Relaxed structures from a DFT study of these cases:
- the reaction O-H* + Hf(NMe2)4 → O-Hf(NMe2)3* + HNMe2 (Hf(NMe2)4 = tetrakis(dimethylamido)hafnium) at a full inhibitor layer of acetic acid (bound by AcOH + OH* → C2H3O2* + H2O; 6.7 per nm²), less one molecule per cell, on amorphous HfO2 with 6.7 OH per nm²
- the reaction [C2H3O2]* + Hf(NMe2)4 → NMe2* + [C2H3O2]Hf(NMe2)3* (Hf(NMe2)4 = tetrakis(dimethylamido)hafnium) at a full inhibitor layer of acetic acid (bound by AcOH + OH* → C2H3O2* + H2O; 6.7 per nm²), less one molecule per cell, on amorphous HfO2 with 6.7 OH per nm²
- tetrakis(dimethylamido)hafnium adsorbed on a full inhibitor layer of acetic acid (bound by AcOH + OH* → C2H3O2* + H2O; 6.7 per nm²), less one molecule per cell, on amorphous HfO2 with 6.7 OH per nm²
- tetrakis(dimethylamido)hafnium adsorbed on a full inhibitor layer of acetic acid (bound by AcOH + OH* → C2H3O2* + H2O; 6.7 per nm²) on amorphous HfO2 with 6.7 OH per nm²
- the reaction Hf(NMe2)4 → HfC8H24N4(H)* (in which the surface's O-H bond parts, with what it took from the surface in brackets; Hf(NMe2)4 = tetrakis(dimethylamido)hafnium) at a full inhibitor layer of acetic acid (bound by AcOH + OH* → C2H3O2* + H2O; 6.7 per nm²), less one molecule per cell, on amorphous HfO2 with 6.7 OH per nm²

They can include metastable forms and reference structures, such as a clean host or a free molecule. Learned potentials proposed many of the starting structures, and made any amorphous part.

A slab (C24H54Hf29N4O71), relaxed in r2SCAN+rVV10 with the first 49 atoms held:
182
Lattice="11.0452 0 0 -0.3012 10.8186 0 0 0 32.5" pbc="T T F"
H 3.936 6.808 6
O 4.147 7.473 6.655
H 0.503 1.544 7.021
H 2.618 3.776 7.005
O 1.034 0.885 7.479
O 1.971 3.436 7.627
H 6.892 8.544 7.691
O 1.544 9.102 7.87
O 9.528 8.735 8.066
Hf 3.057 7.979 8.209
H 4.377 10.627 8.22
O 2.018 6.307 8.3
O 4.565 9.685 8.312
O 6.901 8.257 8.61
Hf -0.088 9.996 8.559
O 10.165 4.413 8.75
Hf 2.333 1.742 8.914
O 4.261 1.958 8.916
Hf 1.026 4.792 8.981
H 6.879 6.044 8.958
O 9.872 0.572 9.287
O 6.962 5.309 9.578
O 7.571 2.533 9.751
Hf 8.725 8.243 9.782
O 1.72 0.124 9.932
Hf 5.617 9.168 10.042
O 1.548 3.061 10.13
Hf 8.717 4.309 10.109
O 3.958 7.954 10.117
Hf 5.618 2.347 10.356
O 9.403 6.454 10.389
O 10.53 9.066 10.431
O 5.564 0.263 10.567
Hf 8.797 1.012 10.78
O 7.66 9.826 10.836
O 0.983 5.385 10.872
O 5.046 4.194 10.951
O 6.887 7.56 10.973
O 9.74 2.813 11.216
Hf 6.206 5.764 11.69
O 1.466 8.172 11.661
Hf 0.733 10.249 11.7
Hf -0.152 6.857 11.828
Hf 0.517 3.438 11.92
O 7.726 4.499 11.956
O 4.279 2.079 12.061
O 6.846 1.814 12.203
Hf 3.387 7.977 12.179
O 5.192 9.052 12.168
O 9.964 0.155 12.211
O 0.989 1.481 12.329
O 4.175 6.11 12.333
O 10.294 5.02 12.571
O 2.808 10.174 12.556
Hf 5.184 0.303 12.669
Hf 4.023 4.001 12.704
O 9.4 8.086 12.788
Hf 7.401 8.682 12.771
O 2.128 3.851 13.305
O 6.777 6.82 13.454
O 6.677 10.45 13.516
Hf 7.379 3.126 13.663
O 5.638 4.114 13.74
O 0.41 9.866 13.696
Hf 10.678 1.023 13.92
O 0.443 6.822 13.893
O 10.904 3.081 14.171
O 3.032 8.14 14.221
O 8.749 1.685 14.252
O 4.285 0.465 14.542
Hf 10.257 5.093 14.537
Hf 2.223 10.063 14.643
O 8.267 4.645 14.792
Hf 10.153 8.598 14.896
O 7.933 8.714 14.869
O 1.486 1.114 15.052
Hf 7.889 0.089 15.247
Hf 1.717 3.109 15.212
O 6.507 1.828 15.308
O 3.529 5.587 15.311
O 9.599 10.543 15.291
Hf 7.441 6.66 15.373
O 9.45 6.73 15.4
Hf 1.913 6.828 15.352
O 0.891 4.958 15.68
O 1.043 8.633 15.807
O 3.654 2.979 15.929
O 5.66 7.759 16.033
O 5.741 9.983 16.134
Hf 4.86 1.335 16.283
O 6.254 5.176 16.533
C 5.484 8.838 16.649
O 3.02 10.463 16.68
Hf 3.975 4.836 17.023
H 8.376 3.093 17.073
O 9.665 8.669 17.095
O 0.94 2.745 17.241
C 6.576 4.163 17.247
O 8.105 0.454 17.366
O 2.548 6.62 17.426
O 7.917 7.293 17.423
O 5.615 3.423 17.607
H 8.593 4.776 17.618
H 0.679 0.108 17.711
C 2.767 0.239 17.705
C 7.963 3.891 17.696
C 8.89 8.021 17.827
O 0.414 6.57 18.043
O 6.046 0.93 18.084
O 3.343 1.262 18.114
H 4.093 8.135 18.076
C 4.983 8.76 18.053
O 2.453 4.066 18.175
H 1.16 9.439 18.171
C 7.256 0.65 18.286
C 1.449 3.283 18.254
C 1.216 10.519 18.289
C 1.58 6.685 18.356
H 4.802 9.731 18.5
H 5.748 8.214 18.611
H 7.932 3.535 18.727
O 4.792 5.747 18.747
H 1.423 0.019 19.326
C 9.076 8.102 19.317
H 0.096 2.308 19.589
C 0.899 3.041 19.615
H 9.912 8.751 19.567
C 7.714 0.541 19.709
H 9.268 7.099 19.702
H 8.768 0.286 19.764
C 2.029 6.922 19.764
H 2.856 7.632 19.804
H 8.163 8.471 19.787
H 0.524 3.989 20.011
C 4.951 5.468 19.99
H 7.52 1.48 20.229
H 2.38 5.985 20.209
H 6.614 6.77 20.227
H 6.811 10.605 20.22
H 1.716 2.721 20.275
H 3.747 0.562 20.411
H 1.19 7.288 20.352
H 4.95 1.831 20.488
O 4.496 4.436 20.515
C 5.715 6.494 20.779
H 5.099 7.393 20.874
H 6.675 3.41 20.96
C 4.325 1.184 21.108
H 4.98 0.502 21.682
H 7.794 4.595 21.66
H 5.964 6.114 21.769
H 1.788 0.661 21.874
C 7.15 3.725 21.893
N 3.458 1.958 21.971
H 0.755 5.637 22.147
H 7.832 2.92 22.217
H 2.605 7.433 22.504
C 2.481 1.107 22.61
H 1.152 3.985 22.64
Hf 4.099 3.781 22.712
N 2.747 5.336 22.832
N 6.163 4.025 22.902
C 1.333 5.04 22.872
H 2.951 0.267 23.148
C 3.019 6.699 23.217
H 1.89 1.668 23.336
H 4.097 6.877 23.282
H 0.896 5.237 23.865
H 7.428 5.333 23.992
C 6.822 4.42 24.131
H 2.588 6.944 24.201
H 5.012 1.587 24.38
H 7.51 3.641 24.498
N 3.822 3.296 24.691
H 6.089 4.617 24.913
C 4.495 2.113 25.189
H 2.649 4.878 25.394
H 3.789 1.404 25.65
C 3.148 3.982 25.765
H 5.248 2.36 25.955
H 2.39 3.344 26.248
H 3.847 4.289 26.56

A slab (C24H54Hf29N4O71), relaxed in r2SCAN+rVV10 with the first 49 atoms held:
182
Lattice="11.0452 0 0 -0.3012 10.8186 0 0 0 32.5" pbc="T T F"
H 3.936 6.808 6
O 4.147 7.473 6.655
H 0.503 1.544 7.021
H 2.618 3.776 7.005
O 1.034 0.885 7.479
O 1.971 3.436 7.627
H 6.892 8.544 7.691
O 1.544 9.102 7.87
O 9.528 8.735 8.066
Hf 3.057 7.979 8.209
H 4.377 10.627 8.22
O 2.018 6.307 8.3
O 4.565 9.685 8.312
O 6.901 8.257 8.61
Hf -0.088 9.996 8.559
O 10.165 4.413 8.75
Hf 2.333 1.742 8.914
O 4.261 1.958 8.916
Hf 1.026 4.792 8.981
H 6.879 6.044 8.958
O 9.872 0.572 9.287
O 6.962 5.309 9.578
O 7.571 2.533 9.751
Hf 8.725 8.243 9.782
O 1.72 0.124 9.932
Hf 5.617 9.168 10.042
O 1.548 3.061 10.13
Hf 8.717 4.309 10.109
O 3.958 7.954 10.117
Hf 5.618 2.347 10.356
O 9.403 6.454 10.389
O 10.53 9.066 10.431
O 5.564 0.263 10.567
Hf 8.797 1.012 10.78
O 7.66 9.826 10.836
O 0.983 5.385 10.872
O 5.046 4.194 10.951
O 6.887 7.56 10.973
O 9.74 2.813 11.216
Hf 6.206 5.764 11.69
O 1.466 8.172 11.661
Hf 0.733 10.249 11.7
Hf -0.152 6.857 11.828
Hf 0.517 3.438 11.92
O 7.726 4.499 11.956
O 4.279 2.079 12.061
O 6.846 1.814 12.203
Hf 3.387 7.977 12.179
O 5.192 9.052 12.168
O 9.958 0.155 12.213
O 0.986 1.479 12.328
O 4.174 6.109 12.335
O 10.295 5.02 12.569
O 2.808 10.174 12.555
Hf 5.18 0.302 12.671
Hf 4.024 4.001 12.701
O 9.397 8.086 12.786
Hf 7.4 8.684 12.772
O 2.131 3.851 13.304
O 6.774 6.822 13.455
O 6.671 10.451 13.522
Hf 7.375 3.124 13.663
O 5.635 4.112 13.743
O 0.408 9.866 13.695
Hf 10.673 1.024 13.92
O 0.444 6.822 13.892
O 10.904 3.081 14.164
O 3.032 8.139 14.22
O 8.742 1.686 14.263
O 4.281 0.463 14.546
Hf 10.259 5.093 14.534
Hf 2.22 10.059 14.646
O 8.268 4.648 14.78
Hf 10.153 8.598 14.893
O 7.93 8.713 14.868
O 1.483 1.11 15.049
Hf 1.72 3.101 15.206
Hf 7.882 0.086 15.256
O 6.498 1.826 15.317
O 3.541 5.604 15.343
O 9.592 10.543 15.286
Hf 7.442 6.66 15.372
O 9.451 6.729 15.396
Hf 1.913 6.829 15.354
O 0.902 4.953 15.669
O 1.043 8.634 15.805
O 3.647 2.985 15.948
O 5.663 7.746 16.057
O 5.734 9.969 16.149
Hf 4.848 1.333 16.29
O 6.267 5.179 16.545
C 5.483 8.826 16.672
O 3.01 10.467 16.687
H 8.359 3.081 16.909
Hf 3.955 4.846 17.056
O 9.678 8.689 17.079
O 0.912 2.753 17.218
C 6.581 4.15 17.237
O 8.095 0.444 17.38
O 2.497 6.61 17.436
O 7.93 7.32 17.414
O 5.607 3.442 17.632
C 7.978 3.82 17.618
H 8.617 4.702 17.593
H 0.679 0.08 17.719
C 2.766 0.233 17.723
C 8.889 8.067 17.818
O 0.351 6.538 18.012
O 6.033 0.939 18.077
O 3.346 1.249 18.138
H 4.075 8.139 18.098
C 4.976 8.749 18.077
C 1.379 3.314 18.239
O 2.425 4.04 18.207
H 1.171 9.43 18.211
C 7.245 0.678 18.292
C 1.216 10.512 18.31
C 1.512 6.648 18.352
H 4.803 9.722 18.524
H 7.98 3.376 18.612
H 5.728 8.197 18.647
O 4.704 5.72 18.79
H 7.137 6.151 19.211
H 1.417 0.028 19.342
C 9.05 8.208 19.306
H -0.038 2.371 19.533
H 9.809 8.951 19.539
C 0.691 3.178 19.555
C 7.695 0.654 19.72
H 9.357 7.243 19.714
H 8.766 0.484 19.798
H 0.176 4.123 19.757
C 1.949 6.847 19.765
H 2.624 7.702 19.834
H 8.099 8.475 19.77
C 5.238 5.425 19.923
C 6.682 5.76 20.118
H 2.515 5.974 20.1
H 7.412 1.589 20.206
H 1.425 3.029 20.347
H 6.85 10.69 20.253
H 1.084 7.003 20.406
H 3.501 1.962 20.522
H 7.202 4.875 20.495
H 5.181 2.48 20.584
O 4.579 4.906 20.841
H 6.743 6.494 20.929
C 4.397 1.98 21.161
H 4.708 0.925 21.288
H 4.028 7.196 21.493
H 5.343 8.292 21.963
H 9.039 4.445 22.243
H 8.36 2.123 22.281
C 4.597 7.566 22.344
N 4.169 2.625 22.431
H 2.184 1.886 22.557
H 6.722 1.691 22.833
N 7.14 3.749 22.87
H 7.972 5.681 22.936
C 7.562 2.369 23.002
Hf 5.179 4.371 22.989
C 8.276 4.636 23.018
H 3.909 8.154 22.975
C 3.121 1.933 23.144
N 5.211 6.484 23.067
H 3.397 0.887 23.363
H 6.759 7.698 23.866
H 7.975 2.157 24.001
H 8.777 4.508 23.99
H 2.9 2.431 24.087
C 5.948 7.026 24.196
H 6.397 6.228 24.794
H 5.303 7.614 24.869
N 4.626 4.189 24.953
H 5.681 2.379 25.14
H 3.454 5.914 25.129
C 5.054 3.049 25.735
C 3.76 5.051 25.722
H 4.201 2.456 26.103
H 2.849 4.524 26.051
H 5.635 3.357 26.618
H 4.256 5.423 26.633

A slab (C24H54Hf29N4O71), relaxed in r2SCAN+rVV10 with the first 49 atoms held:
182
Lattice="11.0452 0 0 -0.3012 10.8186 0 0 0 32.5" pbc="T T F"
H 3.936 6.808 6
O 4.147 7.473 6.655
H 0.503 1.544 7.021
H 2.618 3.776 7.005
O 1.034 0.885 7.479
O 1.971 3.436 7.627
H 6.892 8.544 7.691
O 1.544 9.102 7.87
O 9.528 8.735 8.066
Hf 3.057 7.979 8.209
H 4.377 10.627 8.22
O 2.018 6.307 8.3
O 4.565 9.685 8.312
O 6.901 8.257 8.61
Hf -0.088 9.996 8.559
O 10.165 4.413 8.75
Hf 2.333 1.742 8.914
O 4.261 1.958 8.916
Hf 1.026 4.792 8.981
H 6.879 6.044 8.958
O 9.872 0.572 9.287
O 6.962 5.309 9.578
O 7.571 2.533 9.751
Hf 8.725 8.243 9.782
O 1.72 0.124 9.932
Hf 5.617 9.168 10.042
O 1.548 3.061 10.13
Hf 8.717 4.309 10.109
O 3.958 7.954 10.117
Hf 5.618 2.347 10.356
O 9.403 6.454 10.389
O 10.53 9.066 10.431
O 5.564 0.263 10.567
Hf 8.797 1.012 10.78
O 7.66 9.826 10.836
O 0.983 5.385 10.872
O 5.046 4.194 10.951
O 6.887 7.56 10.973
O 9.74 2.813 11.216
Hf 6.206 5.764 11.69
O 1.466 8.172 11.661
Hf 0.733 10.249 11.7
Hf -0.152 6.857 11.828
Hf 0.517 3.438 11.92
O 7.726 4.499 11.956
O 4.279 2.079 12.061
O 6.846 1.814 12.203
Hf 3.387 7.977 12.179
O 5.192 9.052 12.168
O 9.964 0.154 12.21
O 0.988 1.481 12.329
O 4.176 6.11 12.335
O 10.294 5.02 12.57
O 2.808 10.174 12.555
Hf 5.183 0.303 12.669
Hf 4.023 4.002 12.706
O 9.399 8.086 12.789
Hf 7.4 8.683 12.771
O 2.128 3.849 13.307
O 6.777 6.819 13.455
O 6.676 10.45 13.516
Hf 7.378 3.125 13.664
O 5.637 4.111 13.744
O 0.41 9.866 13.695
Hf 10.679 1.025 13.92
O 0.442 6.821 13.892
O 10.904 3.081 14.172
O 3.032 8.138 14.219
O 8.749 1.685 14.252
O 4.284 0.463 14.543
Hf 10.256 5.092 14.536
Hf 2.222 10.061 14.643
O 8.268 4.644 14.792
Hf 10.152 8.598 14.894
O 7.933 8.714 14.868
O 1.486 1.114 15.052
Hf 7.89 0.09 15.247
Hf 1.717 3.109 15.214
O 6.506 1.828 15.308
O 3.528 5.586 15.308
O 9.599 10.544 15.289
Hf 7.442 6.66 15.373
O 9.451 6.73 15.4
Hf 1.912 6.827 15.351
O 0.89 4.957 15.679
O 1.043 8.633 15.804
O 3.655 2.98 15.931
O 5.66 7.76 16.034
O 5.741 9.984 16.135
Hf 4.86 1.334 16.282
O 6.258 5.179 16.533
C 5.485 8.839 16.652
O 3.02 10.457 16.68
Hf 3.979 4.837 17.021
H 8.379 3.092 17.082
O 9.665 8.675 17.091
O 0.942 2.746 17.244
C 6.58 4.166 17.248
O 8.103 0.458 17.364
O 2.554 6.623 17.423
O 7.919 7.298 17.425
O 5.62 3.425 17.607
H 8.598 4.78 17.613
H 0.677 0.128 17.721
C 2.765 0.236 17.701
C 7.967 3.897 17.699
C 8.891 8.03 17.827
O 0.42 6.581 18.035
O 6.044 0.931 18.083
O 3.34 1.259 18.109
H 4.102 8.13 18.082
C 4.988 8.76 18.056
H 1.144 9.44 18.148
O 2.456 4.069 18.174
C 7.255 0.657 18.285
C 1.453 3.284 18.255
C 1.213 10.518 18.285
C 1.586 6.69 18.352
H 4.804 9.731 18.503
H 5.759 8.218 18.611
H 7.934 3.549 18.733
O 4.793 5.747 18.746
H 1.431 0.002 19.329
C 9.077 8.119 19.317
H 0.114 2.299 19.599
C 0.908 3.042 19.618
H 9.9 8.785 19.566
C 7.717 0.562 19.707
H 9.29 7.12 19.702
H 8.773 0.31 19.762
C 2.032 6.927 19.76
H 2.863 7.631 19.802
H 8.156 8.469 19.787
H 0.52 3.989 20.006
C 4.954 5.469 19.989
H 7.521 1.507 20.216
H 2.375 5.987 20.207
H 6.625 6.761 20.222
H 6.817 10.63 20.228
H 1.729 2.74 20.28
H 1.193 7.299 20.345
H 3.701 0.605 20.401
H 4.934 1.845 20.503
O 4.497 4.44 20.517
C 5.721 6.497 20.774
H 5.111 7.4 20.858
H 6.671 3.433 20.983
C 4.295 1.199 21.111
H 4.938 0.49 21.667
H 7.803 4.594 21.705
H 5.965 6.123 21.767
H 1.751 0.709 21.886
C 7.143 3.731 21.924
N 3.448 1.972 21.992
H 0.75 5.663 22.126
H 7.809 2.911 22.246
H 2.609 7.456 22.472
C 2.46 1.129 22.624
H 1.145 4.012 22.633
Hf 4.089 3.8 22.72
N 2.74 5.362 22.818
N 6.152 4.038 22.925
C 1.327 5.069 22.858
H 2.919 0.27 23.142
C 3.02 6.726 23.191
H 4.099 6.898 23.254
H 1.886 1.69 23.364
H 0.887 5.274 23.848
H 7.42 5.33 24.032
C 6.804 4.423 24.162
H 2.59 6.982 24.174
H 4.97 1.616 24.417
H 7.481 3.634 24.532
N 3.792 3.337 24.701
H 6.064 4.623 24.938
C 4.449 2.153 25.217
H 2.632 4.939 25.376
H 3.73 1.454 25.675
C 3.115 4.041 25.76
H 5.194 2.4 25.99
H 2.344 3.417 26.242
H 3.811 4.348 26.561

A slab (C16H30Hf28O71), relaxed in r2SCAN+rVV10 with the first 49 atoms held:
145
Lattice="11.0452 0 0 -0.3012 10.8186 0 0 0 30" pbc="T T F"
H 3.936 6.808 6
O 4.147 7.473 6.655
H 0.503 1.544 7.021
H 2.618 3.776 7.005
O 1.034 0.885 7.479
O 1.971 3.436 7.627
H 6.892 8.544 7.691
O 1.544 9.102 7.87
O 9.528 8.735 8.066
Hf 3.057 7.979 8.209
H 4.377 10.627 8.22
O 2.018 6.307 8.3
O 4.565 9.685 8.312
O 6.901 8.257 8.61
Hf -0.088 9.996 8.559
O 10.165 4.413 8.75
Hf 2.333 1.742 8.914
O 4.261 1.958 8.916
Hf 1.026 4.792 8.981
H 6.879 6.044 8.958
O 9.872 0.572 9.287
O 6.962 5.309 9.578
O 7.571 2.533 9.751
Hf 8.725 8.243 9.782
O 1.72 0.124 9.932
Hf 5.617 9.168 10.042
O 1.548 3.061 10.13
Hf 8.717 4.309 10.109
O 3.958 7.954 10.117
Hf 5.618 2.347 10.356
O 9.403 6.454 10.389
O 10.53 9.066 10.431
O 5.564 0.263 10.567
Hf 8.797 1.012 10.78
O 7.66 9.826 10.836
O 0.983 5.385 10.872
O 5.046 4.194 10.951
O 6.887 7.56 10.973
O 9.74 2.813 11.216
Hf 6.206 5.764 11.69
O 1.466 8.172 11.661
Hf 0.733 10.249 11.7
Hf -0.152 6.857 11.828
Hf 0.517 3.438 11.92
O 7.726 4.499 11.956
O 4.279 2.079 12.061
O 6.846 1.814 12.203
Hf 3.387 7.977 12.179
O 5.192 9.052 12.168
O 9.962 0.153 12.21
O 0.988 1.48 12.327
O 4.175 6.109 12.336
O 10.295 5.021 12.568
O 2.807 10.175 12.557
Hf 5.182 0.302 12.672
Hf 4.024 4 12.701
O 9.399 8.084 12.788
Hf 7.401 8.684 12.77
O 2.129 3.857 13.306
O 6.777 6.819 13.453
O 6.676 10.45 13.518
Hf 7.377 3.124 13.663
O 5.634 4.11 13.744
O 0.41 9.863 13.696
Hf 10.674 1.023 13.918
O 0.444 6.823 13.894
O 10.901 3.082 14.16
O 3.03 8.141 14.221
O 8.747 1.686 14.256
O 4.286 0.461 14.547
Hf 10.255 5.094 14.534
Hf 2.221 10.064 14.647
O 8.269 4.643 14.787
Hf 10.153 8.598 14.895
O 7.935 8.716 14.866
O 1.48 1.112 15.042
Hf 1.71 3.105 15.203
Hf 7.886 0.09 15.251
O 6.503 1.819 15.306
O 3.534 5.6 15.35
O 9.597 10.544 15.291
Hf 7.441 6.665 15.37
O 9.45 6.729 15.404
Hf 1.913 6.828 15.357
O 0.887 4.958 15.681
O 1.042 8.632 15.812
O 3.628 2.961 15.948
O 5.662 7.766 16.019
O 5.745 9.987 16.149
Hf 4.858 1.339 16.292
O 6.26 5.191 16.52
C 5.48 8.835 16.648
O 3.008 10.496 16.687
H 8.376 3.08 17.069
Hf 3.953 4.82 17.056
O 9.663 8.683 17.085
O 0.887 2.729 17.21
C 6.579 4.167 17.212
O 8.109 0.475 17.38
O 2.483 6.611 17.445
O 7.909 7.315 17.422
O 5.618 3.415 17.552
H 8.6 4.771 17.585
H 0.681 0.036 17.679
C 2.767 0.237 17.74
C 7.963 3.893 17.673
C 8.866 8.065 17.82
H 4.006 8.193 18.019
C 4.947 8.741 18.04
O 6.041 0.936 18.085
O 0.372 6.542 18.15
O 3.35 1.234 18.191
C 1.366 3.294 18.222
O 2.389 4.047 18.173
H 1.19 9.413 18.214
C 7.258 0.706 18.29
C 1.21 10.498 18.299
C 1.553 6.643 18.408
H 4.829 9.709 18.516
H 5.644 8.107 18.593
H 7.918 3.554 18.709
O 4.765 5.726 18.734
H 1.374 0.022 19.323
C 9.02 8.212 19.309
H -0.024 2.332 19.53
H 9.748 8.985 19.544
C 0.723 3.122 19.557
C 7.715 0.703 19.72
H 9.374 7.259 19.708
H 8.799 0.661 19.789
H 0.244 4.069 19.821
C 2.072 6.802 19.808
H 8.058 8.435 19.771
C 5.082 5.261 19.924
H 2.87 7.544 19.851
H 6.937 6.323 20.009
H 2.502 5.851 20.132
H 7.312 1.578 20.231
H 6.987 10.647 20.217
H 1.493 2.919 20.302
O 4.623 4.242 20.407
H 1.254 7.076 20.47
C 6.075 6.134 20.652
H 5.617 7.105 20.859
H 6.383 5.674 21.588

A slab (C24H54Hf29N4O71), relaxed in r2SCAN+rVV10 with the first 49 atoms held:
182
Lattice="11.0452 0 0 -0.3012 10.8186 0 0 0 32.5" pbc="T T F"
H 3.936 6.808 6
O 4.147 7.473 6.655
H 0.503 1.544 7.021
H 2.618 3.776 7.005
O 1.034 0.885 7.479
O 1.971 3.436 7.627
H 6.892 8.544 7.691
O 1.544 9.102 7.869
O 9.528 8.735 8.066
Hf 3.057 7.979 8.209
H 4.377 10.627 8.22
O 2.018 6.307 8.3
O 4.565 9.685 8.312
O 6.901 8.257 8.61
Hf -0.088 9.996 8.559
O 10.165 4.413 8.75
Hf 2.333 1.742 8.914
O 4.261 1.958 8.916
Hf 1.026 4.792 8.981
H 6.879 6.044 8.958
O 9.872 0.572 9.287
O 6.962 5.309 9.578
O 7.571 2.533 9.751
Hf 8.725 8.243 9.782
O 1.72 0.124 9.932
Hf 5.617 9.168 10.042
O 1.548 3.061 10.13
Hf 8.717 4.309 10.109
O 3.958 7.954 10.117
Hf 5.618 2.347 10.356
O 9.403 6.454 10.389
O 10.53 9.066 10.431
O 5.564 0.263 10.567
Hf 8.797 1.012 10.78
O 7.66 9.826 10.836
O 0.983 5.385 10.872
O 5.046 4.194 10.951
O 6.887 7.56 10.973
O 9.74 2.813 11.216
Hf 6.206 5.764 11.69
O 1.466 8.172 11.661
Hf 0.733 10.249 11.7
Hf -0.152 6.857 11.828
Hf 0.517 3.438 11.92
O 7.726 4.499 11.956
O 4.279 2.079 12.061
O 6.846 1.814 12.203
Hf 3.387 7.977 12.179
O 5.192 9.052 12.168
O 9.956 0.15 12.215
O 0.977 1.479 12.318
O 4.174 6.109 12.337
O 10.298 5.022 12.565
O 2.808 10.179 12.575
Hf 5.157 0.295 12.679
Hf 4.024 4.007 12.702
O 9.404 8.082 12.786
Hf 7.401 8.684 12.763
O 2.134 3.838 13.301
O 6.768 6.822 13.438
O 6.669 10.451 13.499
Hf 7.382 3.118 13.643
O 0.415 9.867 13.703
O 5.633 4.092 13.751
Hf 10.675 1.029 13.919
O 0.447 6.825 13.899
O 10.907 3.088 14.17
O 3.038 8.134 14.227
O 8.746 1.685 14.27
Hf 10.26 5.096 14.53
O 4.269 0.425 14.592
O 8.266 4.66 14.739
Hf 2.198 10.082 14.702
O 7.935 8.716 14.847
Hf 10.15 8.59 14.896
O 1.471 1.135 15.023
Hf 7.885 0.057 15.232
Hf 1.735 3.123 15.217
O 6.49 1.787 15.262
O 3.509 5.49 15.31
Hf 1.935 6.816 15.35
O 9.603 10.538 15.294
Hf 7.433 6.629 15.353
O 9.445 6.725 15.395
O 0.888 4.958 15.681
O 1.07 8.64 15.812
O 5.625 7.725 15.972
O 3.631 2.922 16.051
O 5.71 9.951 16.095
Hf 4.895 1.334 16.293
O 6.292 5.147 16.526
H 8.366 3.012 16.647
C 5.458 8.798 16.601
O 2.886 10.779 16.863
Hf 4.039 4.827 17.047
O 9.652 8.635 17.095
O 1.013 2.796 17.243
C 6.639 4.101 17.197
H 0.541 0.089 17.272
O 8.043 0.42 17.35
O 7.854 7.319 17.347
C 8.046 3.694 17.435
O 2.644 6.655 17.397
O 5.655 3.363 17.536
H 8.693 4.57 17.454
C 8.858 7.97 17.794
O 0.498 6.651 17.945
C 2.536 0.191 18
C 5.004 8.743 18.017
H 0.785 9.444 18.017
O 5.993 0.88 18.103
C 0.832 10.529 18.107
C 1.402 3.442 18.248
H 4.382 7.876 18.198
C 7.226 0.678 18.279
O 2.492 4.106 18.268
C 1.654 6.772 18.298
H 4.531 9.66 18.341
H 8.1 3.193 18.398
H 5.924 8.602 18.599
O 4.803 5.71 18.805
O 3.098 0.795 18.92
H 0.708 0.046 19.051
H 10.88 4.319 19.31
O 6.9 5.126 19.303
C 9.036 7.934 19.283
C 0.535 3.489 19.455
H -0.03 2.564 19.552
C 5.833 5.652 19.6
H 8.836 6.924 19.642
H 10.034 8.261 19.557
C 7.763 0.759 19.673
H 8.848 0.814 19.651
C 2.071 7.093 19.692
H 8.298 8.598 19.743
H 2.386 8.143 19.754
H 4.629 3.539 19.918
H 2.929 6.482 19.965
H 7.335 1.618 20.192
H 4.928 1.843 20.201
H 7.16 10.689 20.232
H 1.126 3.678 20.347
H 1.239 6.937 20.376
H 4.837 10.559 20.356
H 4.819 8.821 20.639
C 4.684 2.779 20.704
H 9.79 10.223 20.794
C 5.682 6.27 20.965
H 6.366 7.117 21.044
C 4.623 9.794 21.105
H 4.671 6.604 21.176
H 0.287 9.462 21.174
N 3.44 2.677 21.429
H 5.527 3.049 21.366
H 2.945 4.733 21.386
H 9.804 1.897 21.482
C 10.614 10.213 21.519
N 0.503 0.688 21.643
N 3.26 9.903 21.559
Hf 2.541 0.87 21.705
H 5.993 5.538 21.712
H 5.35 9.905 21.932
C 3.103 3.908 22.099
C 10.638 1.682 22.166
H 3.012 7.883 22.154
H 0.114 2.624 22.352
H 10.194 9.862 22.477
C 2.958 8.904 22.563
H 2.193 3.789 22.693
H 3.9 4.231 22.788
H 1.946 9.035 22.959
H 10.193 1.36 23.121
H 3.65 8.951 23.419
N 2.572 1.044 23.747
H 4.465 1.959 23.741
H 0.761 0.072 24.173
C 3.75 1.522 24.442
C 1.643 0.46 24.686
H 4.263 0.712 24.986
H 3.495 2.291 25.188
H 1.793 10.446 25.251
H 1.302 1.197 25.43
